Relaxed surfaces of Mn11Ge8 (Pnma)

Miller indices refer to the conventional cell with roughly a = 13.0 Å, b = 5.0 Å, c = 15.7 Å. A slab's termination, or an adsorbate's site, needn't be the most stable one. Unless it was free, the lattice is the bulk crystal's, which may come from another functional.

A (100) slab with O added as an adsorbate (32 Ge, 44 Mn and 1 O atoms, net moment 124 μB), relaxed in RPBE with the first 56 atoms held:
77
Lattice="5.096 0 0 0 15.9557 0 0 0 27.3794" pbc="T T F"
Ge 1.274 11.971 5.768
Ge 1.274 0.912 6.502
Ge 3.822 7.853 6.541
Mn 1.274 14.372 6.491
Mn 0.004 9.995 6.749
Mn 2.544 9.995 6.749
Mn 3.822 12.761 6.665
Ge 1.274 4.829 6.81
Mn 3.822 0.124 7.21
Mn 3.822 5.458 7.344
Mn 1.274 7.358 7.473
Mn 2.561 2.766 7.557
Mn 5.083 2.766 7.557
Mn 1.274 12.038 8.404
Ge 3.822 11.162 8.635
Ge 2.578 14.183 8.657
Ge 5.066 14.183 8.657
Ge 1.274 9.536 8.881
Mn 3.822 8.511 9.243
Mn 1.274 0.459 9.284
Ge 3.822 1.491 9.375
Ge 0.013 6.188 9.488
Ge 2.535 6.188 9.488
Ge 1.274 3.13 9.685
Mn 3.822 4.031 9.816
Mn 0.033 10.783 10.732
Mn 2.515 10.783 10.732
Mn 1.274 13.48 10.715
Mn 3.822 15.265 10.711
Mn 1.274 8.05 10.821
Ge 3.822 12.834 11.408
Mn 1.274 4.897 11.48
Mn 2.558 1.922 11.573
Mn 5.086 1.922 11.573
Mn 3.822 6.467 11.736
Ge 3.822 8.989 11.807
Ge 1.274 15.699 11.754
Ge 3.822 4.06 12.263
Ge 1.274 11.895 12.617
Ge 3.822 0.257 13.125
Ge 1.274 6.967 13.072
Mn 1.274 9.488 13.144
Mn 0.01 14.034 13.306
Mn 2.538 14.034 13.306
Mn 3.822 11.059 13.399
Ge 1.274 3.121 13.472
Mn 2.581 5.173 14.147
Mn 5.063 5.173 14.147
Mn 3.822 7.906 14.058
Mn 1.274 0.691 14.168
Mn 3.822 2.476 14.164
Mn 1.274 11.925 15.063
Ge 3.822 12.825 15.195
Ge 2.562 9.768 15.392
Ge 5.083 9.768 15.392
Ge 1.274 14.465 15.505
Mn 1.274 7.453 15.634
Mn 3.822 15.465 15.627
Ge 3.822 6.423 15.994
Ge 0.027 1.785 16.218
Ge 2.521 1.785 16.218
Ge 1.274 4.814 16.256
Mn 3.822 3.927 16.486
Mn 0.029 13.226 17.34
Mn 2.519 13.226 17.34
Mn 3.822 8.595 17.391
Mn 1.274 10.653 17.504
Mn 1.274 15.857 17.634
Ge 3.822 11.109 17.892
Mn 2.553 6.018 18.131
Mn 5.091 6.018 18.131
Mn 1.274 3.206 18.217
Ge 1.274 8.182 18.315
Ge 3.822 15.065 18.342
Mn 3.822 1.619 18.4
O 1.274 12.374 18.414
Ge 3.822 4.028 19.119

A (100) slab with O added as an adsorbate (32 Ge, 44 Mn and 1 O atoms, net moment 127.1 μB), relaxed in RPBE with the first 56 atoms held:
77
Lattice="5.096 0 0 0 15.9557 0 0 0 27.3794" pbc="T T F"
Ge 1.274 11.971 5.768
Ge 1.274 0.912 6.502
Ge 3.822 7.853 6.541
Mn 1.274 14.372 6.491
Mn 0.004 9.995 6.749
Mn 2.544 9.995 6.749
Mn 3.822 12.761 6.665
Ge 1.274 4.829 6.81
Mn 3.822 0.124 7.21
Mn 3.822 5.458 7.344
Mn 1.274 7.358 7.473
Mn 2.561 2.766 7.557
Mn 5.083 2.766 7.557
Mn 1.274 12.038 8.404
Ge 3.822 11.162 8.635
Ge 2.578 14.183 8.657
Ge 5.066 14.183 8.657
Ge 1.274 9.536 8.881
Mn 3.822 8.511 9.243
Mn 1.274 0.459 9.284
Ge 3.822 1.491 9.375
Ge 0.013 6.188 9.488
Ge 2.535 6.188 9.488
Ge 1.274 3.13 9.685
Mn 3.822 4.031 9.816
Mn 0.033 10.783 10.732
Mn 2.515 10.783 10.732
Mn 1.274 13.48 10.715
Mn 3.822 15.265 10.711
Mn 1.274 8.05 10.821
Ge 3.822 12.834 11.408
Mn 1.274 4.897 11.48
Mn 2.558 1.922 11.573
Mn 5.086 1.922 11.573
Mn 3.822 6.467 11.736
Ge 3.822 8.989 11.807
Ge 1.274 15.699 11.754
Ge 3.822 4.06 12.263
Ge 1.274 11.895 12.617
Ge 3.822 0.257 13.125
Ge 1.274 6.967 13.072
Mn 1.274 9.488 13.144
Mn 0.01 14.034 13.306
Mn 2.538 14.034 13.306
Mn 3.822 11.059 13.399
Ge 1.274 3.121 13.472
Mn 2.581 5.173 14.147
Mn 5.063 5.173 14.147
Mn 3.822 7.906 14.058
Mn 1.274 0.691 14.168
Mn 3.822 2.476 14.164
Mn 1.274 11.925 15.063
Ge 3.822 12.825 15.195
Ge 2.562 9.768 15.392
Ge 5.083 9.768 15.392
Ge 1.274 14.465 15.505
Mn 1.274 7.449 15.633
Mn 3.792 15.493 15.583
Ge 3.815 6.425 15.995
Ge 2.472 1.821 16.128
Ge 5.068 1.729 16.294
Ge 1.27 4.794 16.273
Mn 3.806 3.927 16.511
Mn 0.036 13.159 17.295
Mn 2.555 13.187 17.317
Mn 3.83 8.6 17.405
Mn 1.285 10.506 17.533
Mn 1.299 15.834 17.83
Mn 2.558 5.996 18.136
Mn 5.095 6.001 18.105
Ge 3.835 11.13 18.075
Ge 1.276 8.123 18.343
Mn 3.52 1.579 18.442
Mn 1.199 3.25 18.388
Ge 3.905 15.001 18.364
O 1.73 1.445 19.059
Ge 3.862 4.075 19.159

A (100) slab with OH added as an adsorbate (32 Ge, 1 H, 44 Mn and 1 O atoms, net moment 127.2 μB), relaxed in RPBE with the first 56 atoms held:
78
Lattice="5.096 0 0 0 15.9557 0 0 0 27.3794" pbc="T T F"
Ge 1.274 11.971 5.768
Ge 1.274 0.912 6.502
Ge 3.822 7.853 6.541
Mn 1.274 14.372 6.491
Mn 0.004 9.995 6.749
Mn 2.544 9.995 6.749
Mn 3.822 12.761 6.665
Ge 1.274 4.829 6.81
Mn 3.822 0.124 7.21
Mn 3.822 5.458 7.344
Mn 1.274 7.358 7.473
Mn 2.561 2.766 7.557
Mn 5.083 2.766 7.557
Mn 1.274 12.038 8.404
Ge 3.822 11.162 8.635
Ge 2.578 14.183 8.657
Ge 5.066 14.183 8.657
Ge 1.274 9.536 8.881
Mn 3.822 8.511 9.243
Mn 1.274 0.459 9.284
Ge 3.822 1.491 9.375
Ge 0.013 6.188 9.488
Ge 2.535 6.188 9.488
Ge 1.274 3.13 9.685
Mn 3.822 4.031 9.816
Mn 0.033 10.783 10.732
Mn 2.515 10.783 10.732
Mn 1.274 13.48 10.715
Mn 3.822 15.265 10.711
Mn 1.274 8.05 10.821
Ge 3.822 12.834 11.408
Mn 1.274 4.897 11.48
Mn 2.558 1.922 11.573
Mn 5.086 1.922 11.573
Mn 3.822 6.467 11.736
Ge 3.822 8.989 11.807
Ge 1.274 15.699 11.754
Ge 3.822 4.06 12.263
Ge 1.274 11.895 12.617
Ge 3.822 0.257 13.125
Ge 1.274 6.967 13.072
Mn 1.274 9.488 13.144
Mn 0.01 14.034 13.306
Mn 2.538 14.034 13.306
Mn 3.822 11.059 13.399
Ge 1.274 3.121 13.472
Mn 2.581 5.173 14.147
Mn 5.063 5.173 14.147
Mn 3.822 7.906 14.058
Mn 1.274 0.691 14.168
Mn 3.822 2.476 14.164
Mn 1.274 11.925 15.063
Ge 3.822 12.825 15.195
Ge 2.562 9.768 15.392
Ge 5.083 9.768 15.392
Ge 1.274 14.465 15.505
Mn 1.275 7.455 15.635
Mn 3.836 15.489 15.605
Ge 3.832 6.423 15.996
Ge 0.057 1.785 16.188
Ge 2.551 1.742 16.288
Ge 1.269 4.825 16.253
Mn 3.839 3.923 16.541
Mn 2.507 13.16 17.29
Mn 5.094 13.186 17.318
Mn 3.805 8.613 17.407
Mn 1.263 10.526 17.528
Mn 1.245 15.751 17.743
Mn 2.532 6.027 18.093
Ge 3.807 11.142 18.069
Mn 5.084 6.005 18.15
Mn 1.317 3.356 18.31
Ge 1.262 8.144 18.343
Ge 3.741 14.98 18.386
Mn 3.98 1.583 18.489
O 0.885 1.474 19.238
Ge 3.741 4.115 19.171
H 0.996 1.336 20.195

A (100) slab with OH added as an adsorbate (32 Ge, 1 H, 44 Mn and 1 O atoms, net moment 127.4 μB), relaxed in RPBE with the first 56 atoms held:
78
Lattice="5.096 0 0 0 15.9557 0 0 0 27.3794" pbc="T T F"
Ge 1.274 11.971 5.768
Ge 1.274 0.912 6.502
Ge 3.822 7.853 6.541
Mn 1.274 14.372 6.491
Mn 0.004 9.995 6.749
Mn 2.544 9.995 6.749
Mn 3.822 12.761 6.665
Ge 1.274 4.829 6.81
Mn 3.822 0.124 7.21
Mn 3.822 5.458 7.344
Mn 1.274 7.358 7.473
Mn 2.561 2.766 7.557
Mn 5.083 2.766 7.557
Mn 1.274 12.038 8.404
Ge 3.822 11.162 8.635
Ge 2.578 14.183 8.657
Ge 5.066 14.183 8.657
Ge 1.274 9.536 8.881
Mn 3.822 8.511 9.243
Mn 1.274 0.459 9.284
Ge 3.822 1.491 9.375
Ge 0.013 6.188 9.488
Ge 2.535 6.188 9.488
Ge 1.274 3.13 9.685
Mn 3.822 4.031 9.816
Mn 0.033 10.783 10.732
Mn 2.515 10.783 10.732
Mn 1.274 13.48 10.715
Mn 3.822 15.265 10.711
Mn 1.274 8.05 10.821
Ge 3.822 12.834 11.408
Mn 1.274 4.897 11.48
Mn 2.558 1.922 11.573
Mn 5.086 1.922 11.573
Mn 3.822 6.467 11.736
Ge 3.822 8.989 11.807
Ge 1.274 15.699 11.754
Ge 3.822 4.06 12.263
Ge 1.274 11.895 12.617
Ge 3.822 0.257 13.125
Ge 1.274 6.967 13.072
Mn 1.274 9.488 13.144
Mn 0.01 14.034 13.306
Mn 2.538 14.034 13.306
Mn 3.822 11.059 13.399
Ge 1.274 3.121 13.472
Mn 2.581 5.173 14.147
Mn 5.063 5.173 14.147
Mn 3.822 7.906 14.058
Mn 1.274 0.691 14.168
Mn 3.822 2.476 14.164
Mn 1.274 11.925 15.063
Ge 3.822 12.825 15.195
Ge 2.562 9.768 15.392
Ge 5.083 9.768 15.392
Ge 1.274 14.465 15.505
Mn 1.274 7.454 15.64
Mn 3.822 15.487 15.607
Ge 3.822 6.422 15.998
Ge 0.028 1.765 16.226
Ge 2.52 1.765 16.226
Ge 1.274 4.827 16.258
Mn 3.822 3.922 16.551
Mn 0.021 13.168 17.303
Mn 2.527 13.168 17.303
Mn 3.822 8.611 17.405
Mn 1.274 10.522 17.527
Mn 1.274 15.757 17.757
Mn 2.549 6.018 18.127
Mn 5.095 6.018 18.127
Ge 3.822 11.14 18.069
Mn 1.274 3.358 18.324
Ge 1.274 8.143 18.347
Ge 3.822 14.978 18.381
Mn 3.822 1.583 18.481
O 1.274 1.446 19.208
Ge 3.822 4.105 19.177
H 1.274 1.313 20.172

A (100) slab with S added as an adsorbate (32 Ge, 44 Mn and 1 S atoms, net moment 123.9 μB), relaxed in RPBE with the first 56 atoms held:
77
Lattice="5.096 0 0 0 15.9557 0 0 0 27.3794" pbc="T T F"
Ge 1.274 11.971 5.768
Ge 1.274 0.912 6.502
Ge 3.822 7.853 6.541
Mn 1.274 14.372 6.491
Mn 0.004 9.995 6.749
Mn 2.544 9.995 6.749
Mn 3.822 12.761 6.665
Ge 1.274 4.829 6.81
Mn 3.822 0.124 7.21
Mn 3.822 5.458 7.344
Mn 1.274 7.358 7.473
Mn 2.561 2.766 7.557
Mn 5.083 2.766 7.557
Mn 1.274 12.038 8.404
Ge 3.822 11.162 8.635
Ge 2.578 14.183 8.657
Ge 5.066 14.183 8.657
Ge 1.274 9.536 8.881
Mn 3.822 8.511 9.243
Mn 1.274 0.459 9.284
Ge 3.822 1.491 9.375
Ge 0.013 6.188 9.488
Ge 2.535 6.188 9.488
Ge 1.274 3.13 9.685
Mn 3.822 4.031 9.816
Mn 0.033 10.783 10.732
Mn 2.515 10.783 10.732
Mn 1.274 13.48 10.715
Mn 3.822 15.265 10.711
Mn 1.274 8.05 10.821
Ge 3.822 12.834 11.408
Mn 1.274 4.897 11.48
Mn 2.558 1.922 11.573
Mn 5.086 1.922 11.573
Mn 3.822 6.467 11.736
Ge 3.822 8.989 11.807
Ge 1.274 15.699 11.754
Ge 3.822 4.06 12.263
Ge 1.274 11.895 12.617
Ge 3.822 0.257 13.125
Ge 1.274 6.967 13.072
Mn 1.274 9.488 13.144
Mn 0.01 14.034 13.306
Mn 2.538 14.034 13.306
Mn 3.822 11.059 13.399
Ge 1.274 3.121 13.472
Mn 2.581 5.173 14.147
Mn 5.063 5.173 14.147
Mn 3.822 7.906 14.058
Mn 1.274 0.691 14.168
Mn 3.822 2.476 14.164
Mn 1.274 11.925 15.063
Ge 3.822 12.825 15.195
Ge 2.562 9.768 15.392
Ge 5.083 9.768 15.392
Ge 1.274 14.465 15.505
Mn 1.274 7.453 15.64
Mn 3.822 15.468 15.61
Ge 3.822 6.426 15.997
Ge 0.027 1.783 16.221
Ge 2.521 1.783 16.221
Ge 1.274 4.813 16.256
Mn 3.822 3.925 16.492
Mn 0.009 13.264 17.332
Mn 2.539 13.264 17.332
Mn 3.822 8.6 17.409
Mn 1.274 10.525 17.491
Mn 1.274 15.856 17.651
Ge 3.822 11.154 17.822
Mn 2.555 6.01 18.132
Mn 5.089 6.01 18.132
Mn 1.274 3.201 18.216
Ge 1.274 8.155 18.335
Ge 3.822 15.092 18.337
Mn 3.822 1.641 18.409
S 1.274 12.357 18.921
Ge 3.822 4.036 19.129

A (100) slab with S added as an adsorbate (32 Ge, 44 Mn and 1 S atoms, net moment 126.8 μB), relaxed in RPBE with the first 56 atoms held:
77
Lattice="5.096 0 0 0 15.9557 0 0 0 27.3794" pbc="T T F"
Ge 1.274 11.971 5.768
Ge 1.274 0.912 6.502
Ge 3.822 7.853 6.541
Mn 1.274 14.372 6.491
Mn 0.004 9.995 6.749
Mn 2.544 9.995 6.749
Mn 3.822 12.761 6.665
Ge 1.274 4.829 6.81
Mn 3.822 0.124 7.21
Mn 3.822 5.458 7.344
Mn 1.274 7.358 7.473
Mn 2.561 2.766 7.557
Mn 5.083 2.766 7.557
Mn 1.274 12.038 8.404
Ge 3.822 11.162 8.635
Ge 2.578 14.183 8.657
Ge 5.066 14.183 8.657
Ge 1.274 9.536 8.881
Mn 3.822 8.511 9.243
Mn 1.274 0.459 9.284
Ge 3.822 1.491 9.375
Ge 0.013 6.188 9.488
Ge 2.535 6.188 9.488
Ge 1.274 3.13 9.685
Mn 3.822 4.031 9.816
Mn 0.033 10.783 10.732
Mn 2.515 10.783 10.732
Mn 1.274 13.48 10.715
Mn 3.822 15.265 10.711
Mn 1.274 8.05 10.821
Ge 3.822 12.834 11.408
Mn 1.274 4.897 11.48
Mn 2.558 1.922 11.573
Mn 5.086 1.922 11.573
Mn 3.822 6.467 11.736
Ge 3.822 8.989 11.807
Ge 1.274 15.699 11.754
Ge 3.822 4.06 12.263
Ge 1.274 11.895 12.617
Ge 3.822 0.257 13.125
Ge 1.274 6.967 13.072
Mn 1.274 9.488 13.144
Mn 0.01 14.034 13.306
Mn 2.538 14.034 13.306
Mn 3.822 11.059 13.399
Ge 1.274 3.121 13.472
Mn 2.581 5.173 14.147
Mn 5.063 5.173 14.147
Mn 3.822 7.906 14.058
Mn 1.274 0.691 14.168
Mn 3.822 2.476 14.164
Mn 1.274 11.925 15.063
Ge 3.822 12.825 15.195
Ge 2.562 9.768 15.392
Ge 5.083 9.768 15.392
Ge 1.274 14.465 15.505
Mn 1.274 7.462 15.625
Mn 3.806 15.504 15.605
Ge 3.813 6.423 15.992
Ge 2.5 1.792 16.216
Ge 5.089 1.754 16.275
Ge 1.278 4.83 16.261
Mn 3.811 3.925 16.525
Mn 0.036 13.142 17.291
Mn 2.545 13.167 17.314
Mn 3.832 8.605 17.397
Mn 1.284 10.515 17.531
Mn 1.284 15.787 17.727
Mn 0.002 6.038 18.105
Mn 2.558 6.014 18.145
Ge 3.833 11.123 18.076
Mn 1.198 3.271 18.252
Ge 1.285 8.145 18.347
Ge 3.885 14.973 18.344
Mn 3.691 1.569 18.55
Ge 3.875 4.105 19.141
S 1.555 1.342 19.571

A (100) slab with S added as an adsorbate (32 Ge, 44 Mn and 1 S atoms, net moment 127.2 μB), relaxed in RPBE with the first 56 atoms held:
77
Lattice="5.096 0 0 0 15.9557 0 0 0 27.3794" pbc="T T F"
Ge 1.274 11.971 5.768
Ge 1.274 0.912 6.502
Ge 3.822 7.853 6.541
Mn 1.274 14.372 6.491
Mn 0.004 9.995 6.749
Mn 2.544 9.995 6.749
Mn 3.822 12.761 6.665
Ge 1.274 4.829 6.81
Mn 3.822 0.124 7.21
Mn 3.822 5.458 7.344
Mn 1.274 7.358 7.473
Mn 2.561 2.766 7.557
Mn 5.083 2.766 7.557
Mn 1.274 12.038 8.404
Ge 3.822 11.162 8.635
Ge 2.578 14.183 8.657
Ge 5.066 14.183 8.657
Ge 1.274 9.536 8.881
Mn 3.822 8.511 9.243
Mn 1.274 0.459 9.284
Ge 3.822 1.491 9.375
Ge 0.013 6.188 9.488
Ge 2.535 6.188 9.488
Ge 1.274 3.13 9.685
Mn 3.822 4.031 9.816
Mn 0.033 10.783 10.732
Mn 2.515 10.783 10.732
Mn 1.274 13.48 10.715
Mn 3.822 15.265 10.711
Mn 1.274 8.05 10.821
Ge 3.822 12.834 11.408
Mn 1.274 4.897 11.48
Mn 2.558 1.922 11.573
Mn 5.086 1.922 11.573
Mn 3.822 6.467 11.736
Ge 3.822 8.989 11.807
Ge 1.274 15.699 11.754
Ge 3.822 4.06 12.263
Ge 1.274 11.895 12.617
Ge 3.822 0.257 13.125
Ge 1.274 6.967 13.072
Mn 1.274 9.488 13.144
Mn 0.01 14.034 13.306
Mn 2.538 14.034 13.306
Mn 3.822 11.059 13.399
Ge 1.274 3.121 13.472
Mn 2.581 5.173 14.147
Mn 5.063 5.173 14.147
Mn 3.822 7.906 14.058
Mn 1.274 0.691 14.168
Mn 3.822 2.476 14.164
Mn 1.274 11.925 15.063
Ge 3.822 12.825 15.195
Ge 2.562 9.768 15.392
Ge 5.083 9.768 15.392
Ge 1.274 14.465 15.505
Mn 1.274 7.463 15.627
Mn 3.822 15.499 15.613
Ge 3.822 6.421 15.99
Ge 0.015 1.766 16.263
Ge 2.533 1.766 16.263
Ge 1.274 4.84 16.261
Mn 3.822 3.922 16.547
Mn 0.02 13.154 17.299
Mn 2.528 13.154 17.299
Mn 3.822 8.607 17.391
Mn 1.274 10.525 17.53
Mn 1.274 15.784 17.714
Mn 2.554 6.044 18.125
Mn 5.09 6.044 18.125
Ge 3.822 11.126 18.072
Mn 1.274 3.283 18.247
Ge 1.274 8.158 18.344
Ge 3.822 14.966 18.357
Mn 3.822 1.567 18.69
Ge 3.822 4.133 19.162
S 1.274 1.337 19.562

A (001) slab (32 Ge and 44 Mn atoms, net moment 142.5 μB), relaxed in r2SCAN:
76
Lattice="5.0742 0 0 0 13.2307 0 0 0 29.9629" pbc="T T F"
Mn 3.806 8.246 7.144
Ge 3.806 0.617 7.217
Mn 1.269 9.977 7.636
Mn 1.269 1.571 7.71
Ge 1.269 7.299 7.738
Ge 3.806 10.385 8.261
Ge 0.004 3.823 8.518
Ge 2.533 3.823 8.518
Mn 3.806 6.004 8.511
Mn 0.001 12.481 8.922
Mn 2.536 12.481 8.922
Mn 3.806 1.811 9.418
Mn 2.56 8.373 9.711
Mn 5.052 8.373 9.711
Mn 1.269 5.674 10.037
Ge 1.269 10.548 10.126
Ge 1.269 1.134 10.179
Mn 3.806 4.062 10.94
Ge 3.806 6.507 10.914
Mn 3.806 10.662 10.974
Ge 3.806 13.142 11.062
Ge 1.269 7.675 11.826
Mn 1.269 12.336 11.849
Ge 1.269 3.925 11.857
Mn 2.566 1.789 12.241
Mn 5.046 1.789 12.241
Mn 3.806 8.402 12.505
Mn 2.543 5.824 13.053
Mn 5.068 5.824 13.053
Ge 0.02 10.415 13.177
Ge 2.517 10.415 13.177
Mn 3.806 12.64 13.445
Ge 3.806 3.66 13.45
Ge 1.269 0.651 13.995
Mn 1.269 8.339 14.285
Mn 1.269 3.328 14.494
Ge 3.806 7.357 14.728
Mn 3.806 1.662 14.858
Mn 1.269 11.569 15.105
Ge 1.269 5.874 15.235
Mn 3.806 9.902 15.469
Mn 3.806 4.892 15.677
Ge 3.806 12.579 15.968
Mn 1.269 0.591 16.518
Ge 1.269 9.57 16.512
Ge 2.557 2.816 16.786
Ge 5.054 2.816 16.786
Mn 0.006 7.406 16.91
Mn 2.531 7.406 16.91
Mn 1.269 4.829 17.457
Mn 0.029 11.442 17.722
Mn 2.508 11.442 17.722
Mn 3.806 0.895 18.114
Ge 3.806 5.556 18.137
Ge 3.806 9.305 18.106
Ge 1.269 0.089 18.901
Mn 1.269 2.569 18.988
Ge 1.269 6.723 19.049
Mn 1.269 9.169 19.023
Ge 3.806 2.683 19.836
Ge 3.806 12.097 19.784
Mn 3.806 7.557 19.926
Mn 0.023 4.858 20.252
Mn 2.515 4.858 20.252
Mn 1.269 11.42 20.545
Mn 2.538 0.749 21.041
Mn 5.073 0.749 21.041
Ge 2.542 9.408 21.445
Ge 5.07 9.408 21.445
Mn 1.269 7.227 21.452
Ge 1.269 2.846 21.702
Ge 3.806 5.932 22.225
Mn 3.806 3.254 22.327
Mn 3.806 11.66 22.253
Ge 1.269 12.614 22.746
Mn 1.269 4.985 22.819

A (001) slab (32 Ge and 44 Mn atoms, net moment 140.6 μB), relaxed in r2SCAN:
76
Lattice="5.0742 0 0 0 13.2307 0 0 0 30.2928" pbc="T T F"
Ge 3.806 0.158 7.111
Mn 3.806 4.196 7.289
Ge 1.269 3.973 7.917
Ge 1.269 7.537 7.926
Mn 1.269 12.526 7.989
Mn 2.56 1.812 8.483
Mn 5.051 1.812 8.483
Mn 3.806 8.245 8.471
Ge 0.015 10.406 9.087
Ge 2.522 10.406 9.087
Mn 2.542 5.829 9.25
Mn 5.07 5.829 9.25
Mn 3.806 12.631 9.551
Ge 3.806 3.652 9.736
Ge 1.269 0.648 10.222
Mn 1.269 8.396 10.452
Mn 1.269 3.317 10.687
Ge 3.806 7.402 10.879
Mn 3.806 1.612 11.086
Mn 1.269 11.509 11.193
Ge 1.269 5.862 11.428
Mn 3.806 9.932 11.536
Mn 3.806 4.921 11.9
Ge 3.806 12.537 12.122
Mn 1.269 0.546 12.721
Ge 1.269 9.568 12.678
Ge 2.557 2.79 12.978
Ge 5.054 2.79 12.978
Mn 0.005 7.386 13.081
Mn 2.532 7.386 13.081
Mn 1.269 4.795 13.624
Mn 0.021 11.432 13.904
Mn 2.516 11.432 13.904
Ge 3.806 9.29 14.213
Mn 3.806 0.872 14.284
Ge 3.806 5.514 14.314
Ge 1.269 0.061 15.099
Mn 1.269 2.499 15.138
Ge 1.269 6.677 15.194
Mn 1.269 9.115 15.155
Mn 3.806 7.488 16.009
Ge 3.806 12.129 15.979
Ge 3.806 2.674 16.08
Mn 0.021 4.816 16.389
Mn 2.516 4.816 16.389
Mn 1.269 11.411 16.669
Mn 0.005 0.771 17.212
Mn 2.532 0.771 17.212
Ge 2.557 9.405 17.315
Ge 5.054 9.405 17.315
Ge 1.269 2.953 17.615
Mn 1.269 7.162 17.572
Ge 3.806 5.922 18.171
Mn 3.806 11.536 18.393
Mn 3.806 3.317 18.757
Ge 1.269 12.477 18.865
Mn 1.269 4.893 19.099
Mn 3.806 8.228 19.207
Ge 3.806 0.786 19.414
Mn 1.269 9.933 19.606
Mn 1.269 1.781 19.84
Ge 1.269 7.263 20.071
Ge 3.806 10.267 20.557
Mn 3.806 6.016 20.742
Mn 2.542 12.444 21.042
Mn 5.07 12.444 21.042
Ge 0.015 3.79 21.206
Ge 2.522 3.79 21.206
Mn 3.806 1.63 21.822
Mn 2.56 8.428 21.81
Mn 5.051 8.428 21.81
Mn 1.269 5.911 22.303
Ge 1.269 0.922 22.367
Ge 1.269 10.588 22.376
Mn 3.806 10.811 23.004
Ge 3.806 6.773 23.182
